Relaxed structures: I41/amd Sn(110) on Pm-3m VRh3(110)

6 cells of Sn(110) on 4 of VRh3(110), with [001] along [1-11]; the film is strained by +3.6% and −1.7% in the plane and −0.4% along its normal. The learned potential PET-MAD placed the film on the substrate, for up to three pairs of terminations. DFT then relaxed up to 6 Å on each side of the interface, with the rest of the substrate held and the rest of the film rigid, and the same atoms of each slab alone.

The interface (Rh60Sn36V20), relaxed in r2SCAN+rVV10:
116
Lattice="3.7693 5.3306 0 -11.3079 5.3306 0 0 0 38.4" pbc="T T F"
Rh -9.416 4.675 7.045
Rh -5.647 4.675 7.045
Rh -1.878 4.675 7.045
Rh 1.891 4.675 7.045
Rh -3.77 2.704 8.179
Rh 0 2.704 8.179
Rh -7.539 8.035 8.179
Rh -3.77 8.035 8.179
V 0.002 0.048 8.283
V -7.536 5.378 8.283
V -3.767 5.378 8.283
V 0.002 5.378 8.283
Rh -1.887 1.339 9.444
Rh -9.425 6.67 9.444
Rh -5.656 6.67 9.444
Rh -1.887 6.67 9.444
Rh -5.656 3.96 9.523
Rh -1.886 3.96 9.523
Rh 1.883 3.96 9.523
Rh -5.656 9.29 9.523
Rh -0.001 0.003 10.833
V -3.767 2.655 10.759
V 0.002 2.655 10.759
Rh -7.54 5.334 10.833
Rh -3.77 5.334 10.833
Rh -0.001 5.334 10.833
V -7.536 7.985 10.759
V -3.767 7.985 10.759
Rh -1.886 1.334 12.132
Rh -5.655 3.999 12.149
Rh -1.886 3.999 12.149
Rh 1.883 3.999 12.149
Rh -9.425 6.665 12.132
Rh -5.655 6.665 12.132
Rh -1.886 6.665 12.132
Rh -5.655 9.33 12.149
V 0 0 13.457
Rh -3.769 2.665 13.457
Rh 0 2.665 13.457
V -7.539 5.331 13.457
V -3.769 5.331 13.457
V 0 5.331 13.457
Rh -7.539 7.996 13.457
Rh -3.769 7.996 13.457
Rh -1.881 1.339 14.777
Rh -5.654 4.004 14.793
Rh -1.885 4.006 14.789
Rh 1.886 4.004 14.793
Rh -9.42 6.668 14.777
Rh -5.651 6.669 14.778
Rh -1.88 6.669 14.776
Rh -5.651 9.335 14.794
Rh 0.003 0.02 16.125
V -3.763 2.664 16.131
V 0.003 2.664 16.136
Rh -7.535 5.354 16.128
Rh -3.766 5.352 16.121
Rh 0.004 5.352 16.123
V -7.536 7.995 16.138
V -3.766 7.995 16.133
Rh -1.876 1.364 17.435
Rh -9.421 6.697 17.437
Rh -5.644 6.699 17.442
Rh -1.876 6.696 17.441
Rh -5.642 4.048 17.493
Rh -1.879 4.045 17.486
Rh 1.89 4.044 17.489
Rh -5.647 9.377 17.492
V -7.521 5.322 18.664
V -3.761 5.327 18.654
V 0.003 5.329 18.661
V -7.531 10.642 18.671
Rh -3.761 2.718 18.758
Rh 0.002 2.723 18.763
Rh -7.532 8.047 18.773
Rh -3.755 8.049 18.756
Rh -1.891 4.276 20.14
Rh 1.88 4.251 20.134
Rh -5.617 9.562 20.141
Rh -5.63 4.256 20.156
Sn -1.876 1.584 20.283
Sn -9.422 6.892 20.283
Sn -5.635 6.905 20.301
Sn -1.882 6.924 20.301
Sn -7.509 9.64 21.942
Sn -7.515 4.422 21.995
Sn -3.756 4.488 22.022
Sn -0.009 4.524 21.961
Sn 0.072 1.754 23.164
Sn -3.682 7.13 23.436
Sn -3.117 1.705 23.486
Sn -8.002 7.053 23.495
Sn -3.186 4.137 25.413
Sn -1.548 6.687 25.416
Sn -5.827 7.523 25.414
Sn 1.239 3.144 25.475
Sn -8.032 4.754 25.483
Sn 2.682 5.713 25.472
Sn -2.174 2.185 27.494
Sn -0.29 4.85 27.494
Sn -4.687 5.738 27.494
Sn -9.085 6.627 27.494
Sn -2.803 8.404 27.494
Sn -7.2 9.292 27.494
Sn 0.015 1.728 29.562
Sn -4.383 2.616 29.562
Sn 1.899 4.393 29.562
Sn -2.498 5.281 29.562
Sn -6.896 6.17 29.562
Sn -5.011 8.835 29.562
Sn -1.206 3.527 31.577
Sn -5.604 4.415 31.577
Sn -10.001 5.304 31.577
Sn 0.678 6.192 31.577
Sn -3.719 7.081 31.577
Sn -8.117 7.969 31.577

The strained slab of I41/amd Sn(110) alone (Sn36), relaxed in r2SCAN+rVV10:
36
Lattice="3.7693 5.3306 0 -11.3079 5.3306 0 0 0 24" pbc="T T F"
Sn -0.566 1.832 6.872
Sn -4.963 2.715 6.872
Sn 1.324 4.504 6.866
Sn -3.08 5.381 6.872
Sn -7.484 6.267 6.872
Sn -5.601 8.931 6.874
Sn -3.057 1.459 8.773
Sn -1.168 4.126 8.767
Sn -5.579 5.004 8.768
Sn -9.98 5.887 8.772
Sn -3.693 7.669 8.768
Sn -8.099 8.552 8.771
Sn -1.096 0.519 10.936
Sn 0.786 3.184 10.936
Sn -3.618 4.064 10.934
Sn -8.009 4.96 10.934
Sn -1.739 6.726 10.937
Sn -6.125 7.625 10.933
Sn -1.989 2.555 13.013
Sn -6.387 3.444 13.013
Sn -0.105 5.221 13.013
Sn -4.502 6.109 13.013
Sn -8.9 6.997 13.013
Sn -7.015 9.663 13.013
Sn 0.2 2.098 15.081
Sn -4.198 2.987 15.081
Sn 2.084 4.764 15.081
Sn -2.313 5.652 15.081
Sn -6.711 6.54 15.081
Sn -4.826 9.206 15.081
Sn -1.021 3.898 17.095
Sn -5.419 4.786 17.095
Sn -9.816 5.675 17.095
Sn 0.863 6.563 17.095
Sn -3.534 7.452 17.095
Sn -7.932 8.34 17.095

The interface (Rh60Sn36V20), relaxed in r2SCAN+rVV10:
116
Lattice="3.7693 5.3306 0 -11.3079 5.3306 0 0 0 38.4" pbc="T T F"
Rh -7.539 5.327 7.309
Rh -3.769 5.327 7.309
Rh 0 5.327 7.309
Rh -7.539 10.657 7.309
V -3.769 2.665 7.456
V 0 2.665 7.456
V -7.539 7.996 7.456
V -3.769 7.996 7.456
Rh -1.884 1.345 8.47
Rh -5.655 3.983 8.471
Rh -1.886 3.982 8.471
Rh 1.884 3.983 8.471
Rh -9.422 6.676 8.47
Rh -5.653 6.676 8.47
Rh -1.884 6.676 8.47
Rh -5.655 9.313 8.471
V 0 0.002 9.859
Rh -3.77 2.664 9.871
Rh -0.001 2.664 9.871
V -7.539 5.333 9.859
V -3.769 5.333 9.859
V 0 5.333 9.859
Rh -7.539 7.995 9.871
Rh -3.77 7.995 9.871
Rh -1.885 1.328 11.191
Rh -5.655 4.001 11.193
Rh -1.885 4.001 11.193
Rh 1.884 4.001 11.193
Rh -9.424 6.658 11.191
Rh -5.654 6.658 11.191
Rh -1.885 6.658 11.191
Rh -5.655 9.332 11.193
Rh 0 0 12.524
V -3.769 2.665 12.524
V 0 2.665 12.524
Rh -7.539 5.331 12.524
Rh -3.769 5.331 12.524
Rh 0 5.331 12.524
V -7.539 7.996 12.524
V -3.769 7.996 12.524
Rh -1.885 1.333 13.856
Rh -5.654 3.998 13.856
Rh -1.885 3.998 13.856
Rh 1.885 3.998 13.856
Rh -9.423 6.663 13.856
Rh -5.654 6.663 13.856
Rh -1.885 6.663 13.856
Rh -5.654 9.329 13.856
Rh -3.766 2.654 15.187
Rh -0.001 2.683 15.176
V -7.539 5.33 15.179
V 0.004 5.331 15.213
Rh -7.541 7.984 15.175
Rh -3.761 8.002 15.183
V -3.768 5.328 15.273
V -7.537 10.659 15.259
Rh -1.855 1.331 16.492
Rh -5.629 3.994 16.507
Rh -1.901 4.01 16.501
Rh 1.91 4.011 16.497
Rh -9.446 6.662 16.484
Rh -5.63 6.659 16.488
Rh -1.907 6.655 16.514
Rh -5.676 9.324 16.48
Rh -7.544 5.33 17.67
Rh 0.016 5.349 17.727
V -3.755 2.667 17.825
V 0.003 2.653 17.846
V -7.566 8.039 17.788
V -3.766 7.952 17.787
Rh -11.278 5.329 17.878
Rh -3.788 5.331 17.916
Rh -9.302 6.699 19.134
Rh -1.934 1.366 19.154
Rh -5.826 3.971 19.177
Rh -1.761 4.004 19.164
Rh 1.797 4.029 19.189
Rh -5.887 6.657 19.163
Rh -1.751 6.655 19.205
Rh -5.433 9.3 19.157
Sn -3.751 2.982 20.615
Sn -3.855 7.402 20.605
Sn -7.442 8.483 20.588
Sn 0.064 2.459 20.675
Sn -7.617 5.325 20.778
Sn -1.285 5.254 21.498
Sn 1.696 5.475 21.528
Sn -5.821 3.892 22.637
Sn -9.23 6.818 22.85
Sn -2.123 2.744 23.295
Sn -7.311 9.718 23.259
Sn -4.526 6.529 23.369
Sn -2.301 5.443 24.945
Sn -7.085 6.123 25.043
Sn -4.937 8.966 25.024
Sn 0.019 1.835 25.105
Sn -4.476 2.578 25.085
Sn 1.724 4.284 25.117
Sn -1.226 3.573 27.142
Sn -5.624 4.461 27.142
Sn -10.021 5.35 27.142
Sn 0.659 6.238 27.142
Sn -3.739 7.127 27.142
Sn -8.136 8.015 27.142
Sn -0.922 0.451 29.209
Sn 0.963 3.116 29.209
Sn -3.435 4.004 29.209
Sn -7.832 4.893 29.209
Sn -1.55 6.67 29.209
Sn -5.947 7.558 29.209
Sn -2.143 2.25 31.224
Sn -6.54 3.139 31.224
Sn -0.258 4.915 31.224
Sn -4.655 5.804 31.224
Sn -9.053 6.692 31.224
Sn -7.168 9.357 31.224

The interface (Rh60Sn36V20), relaxed in r2SCAN+rVV10:
116
Lattice="3.7693 5.3306 0 -11.3079 5.3306 0 0 0 38.4" pbc="T T F"
Rh -1.884 1.286 7.282
Rh -5.651 4.041 7.282
Rh -1.881 4.041 7.282
Rh 1.888 4.041 7.282
Rh -9.423 6.616 7.282
Rh -5.653 6.616 7.282
Rh -1.884 6.616 7.282
Rh -5.651 9.371 7.282
V -11.304 5.332 8.44
V -7.534 5.332 8.44
V -3.765 5.332 8.44
V 0.004 5.332 8.44
Rh -3.769 2.666 8.565
Rh 0 2.666 8.565
Rh -7.538 7.997 8.565
Rh -3.769 7.997 8.565
Rh -1.884 1.337 9.861
Rh -5.656 3.993 9.863
Rh -1.886 3.993 9.863
Rh 1.883 3.993 9.863
Rh -9.423 6.668 9.861
Rh -5.654 6.668 9.861
Rh -1.884 6.668 9.861
Rh -5.656 9.323 9.863
V -3.766 2.667 11.141
V 0.003 2.667 11.141
V -7.535 7.997 11.141
V -3.766 7.997 11.141
Rh 0.001 0 11.196
Rh -7.538 5.331 11.196
Rh -3.769 5.331 11.196
Rh 0.001 5.331 11.196
Rh -1.885 1.333 12.493
Rh -5.654 3.998 12.493
Rh -1.885 3.998 12.493
Rh 1.885 3.998 12.493
Rh -9.423 6.663 12.493
Rh -5.654 6.663 12.493
Rh -1.885 6.663 12.493
Rh -5.654 9.329 12.493
V 0 0 13.825
Rh -3.769 2.665 13.825
Rh 0 2.665 13.825
V -7.539 5.331 13.825
V -3.769 5.331 13.825
V 0 5.331 13.825
Rh -7.539 7.996 13.825
Rh -3.769 7.996 13.825
Rh -1.888 1.332 15.156
Rh -5.659 3.989 15.166
Rh -1.889 3.987 15.164
Rh 1.876 3.986 15.175
Rh -9.42 6.664 15.155
Rh -5.656 6.669 15.165
Rh -1.881 6.663 15.166
Rh -5.645 9.325 15.156
V -3.778 2.663 16.489
V -0.014 2.666 16.478
Rh -7.528 5.328 16.501
Rh -3.77 5.324 16.46
Rh -0.016 5.329 16.496
Rh 3.764 5.332 16.469
V -7.536 7.995 16.454
V -3.757 7.988 16.468
Rh -1.903 1.339 17.814
Rh -9.444 6.673 17.819
Rh -5.632 9.317 17.802
Rh -5.646 3.991 17.871
Rh -1.92 4.011 17.866
Rh 1.859 4.015 17.897
Rh -5.643 6.658 17.871
Rh -1.881 6.668 17.891
V -3.782 5.392 18.946
V -7.517 10.619 18.941
V 0.007 5.337 18.98
V -7.552 5.39 18.98
Rh -7.538 7.988 19.077
Rh -0.028 2.662 19.159
Rh -3.784 7.996 19.227
Rh -3.757 2.617 19.302
Sn -5.685 4.01 20.643
Sn -5.764 9.161 20.621
Sn -1.752 1.056 20.653
Sn -1.837 4.069 20.661
Sn -9.374 6.974 20.67
Sn -3.739 6.557 21.531
Sn -0.713 6.896 21.927
Sn -7.331 5.557 22.734
Sn 1.237 3.702 22.797
Sn -3.349 4.111 23.334
Sn -5.759 8.051 23.313
Sn -0.636 1.125 23.395
Sn -0.976 3.842 25.021
Sn -9.628 5.573 24.968
Sn 0.643 6.361 24.982
Sn -3.476 7.398 25.042
Sn -8.187 8.17 25.041
Sn -5.667 4.552 25.07
Sn 0.225 2.04 27.114
Sn -4.173 2.929 27.114
Sn 2.11 4.706 27.114
Sn -2.288 5.594 27.114
Sn -6.685 6.483 27.114
Sn -4.801 9.148 27.114
Sn -1.984 2.472 29.181
Sn -6.381 3.36 29.181
Sn -0.099 5.137 29.181
Sn -4.496 6.026 29.181
Sn -8.894 6.914 29.181
Sn -7.009 9.579 29.181
Sn -0.692 0.718 31.196
Sn 1.193 3.383 31.196
Sn -3.204 4.271 31.196
Sn -7.602 5.16 31.196
Sn -1.32 6.937 31.196
Sn -5.717 7.825 31.196
